Relaxed point defects in TaNi6Al (P63/mmc)

Each is one defect in a periodic cell, named by the atoms that it adds and removes. Nearby atoms may have rearranged, and its site needn't be the most stable one. Unless it was free, the lattice is the bulk crystal's, which may come from another functional.

One interstitial C atom (Al8CNi48Ta8), relaxed in r2SCAN with the lattice free:
65
Lattice="5.0888 -0.0008 8.264 5.0888 0.0008 -8.264 -5.0888 8.8133 -0.0008" pbc="T T T"
Ni 3.84 0.727 -6.224
Ni 2.546 2.965 -6.218
Ni 1.23 5.172 -6.216
Ni 0.007 7.288 -6.219
Ni 3.817 2.204 -4.159
Ta 2.546 4.43 -4.099
Ni 1.276 6.609 -4.149
Ta 0.021 8.801 -4.12
Al 7.635 1.469 -2.174
Al 2.546 1.471 -2.091
Ni 5.086 1.528 -2.099
Ni 1.218 3.638 -2.08
Ni 3.874 3.638 -2.08
Ni 6.315 3.647 -2.103
Al 0.003 5.874 -2.093
Ni 2.546 5.94 -2.069
Al 5.089 5.874 -2.093
Ni -1.331 8.045 -2.101
Ni 1.325 8.046 -2.088
Ni 3.768 8.046 -2.088
Ni -1.225 2.23 -0.071
Ni 6.317 2.23 -0.071
Ta -2.543 4.479 -0.065
Ta -5.024 8.777 -0.06
Ta -0.061 8.777 -0.06
Ni 2.546 8.763 -0.063
Ni 2.546 0.002 -0.027
Ni 1.278 2.199 -0.022
Ni 3.815 2.199 -0.022
Ni -0.001 4.411 -0.022
Ta 2.546 4.406 -0.018
Ni 5.093 4.411 -0.022
Ni -1.269 6.608 -0.027
Ni 1.269 6.609 -0.014
Ni 3.824 6.609 -0.014
C 7.635 1.476 0.959
Ni 6.341 0.726 2.04
Ni 1.325 0.758 2.04
Ni 3.767 0.758 2.04
Ni 2.546 2.873 2.038
Ni -1.226 5.172 2.048
Ni 1.217 5.172 2.043
Ni 3.875 5.172 2.043
Al -2.543 7.339 2.041
Ni -0.004 7.287 2.045
Al 0.042 2.965 2.055
Al 5.05 2.965 2.055
Al 2.546 7.295 2.063
Ni 7.635 0.003 4.098
Ni 1.268 2.203 4.092
Ni 3.824 2.203 4.092
Ni 6.365 2.203 4.105
Ni -0.001 4.407 4.11
Ta 2.546 4.406 4.095
Ni 5.094 4.407 4.11
Ni -1.273 6.609 4.115
Ni 1.27 6.609 4.104
Ni 3.823 6.609 4.104
Ni -2.543 8.802 4.096
Ta -0.018 8.8 4.144
Ni 5.095 1.527 6.165
Ni 3.866 3.646 6.161
Ni 2.546 5.938 6.159
Ni 1.335 8.044 6.163
Ni 1.273 6.607 8.237
